Relaxed crystal structures

Ti6TlSb (Amm2), relaxed in r2SCAN:
{"group": "Amm2", "cell": {"a": 4.755, "b": 6.193, "c": 9.825}, "sites": [["Ti", "2a", 0, 0, 0], ["Ti", "2b", 0.5, 0, 0.2624], ["Ti", "4d", 0, 0.2331, 0.7255], ["Ti", "4e", 0.5, 0.2392, 0.5424], ["Tl", "2a", 0, 0, 0.462], ["Sb", "2b", 0.5, 0, 0.801]]}

Ti6TlSb (Amm2), no spin, relaxed in r2SCAN:
{"group": "Amm2", "cell": {"a": 4.754, "b": 6.219, "c": 9.688}, "sites": [["Ti", "2a", 0, 0, 0], ["Ti", "2b", 0.5, 0, 0.2577], ["Ti", "4d", 0, 0.227, 0.7226], ["Ti", "4e", 0.5, 0.2329, 0.542], ["Tl", "2a", 0, 0, 0.457], ["Sb", "2b", 0.5, 0, 0.8036]]}
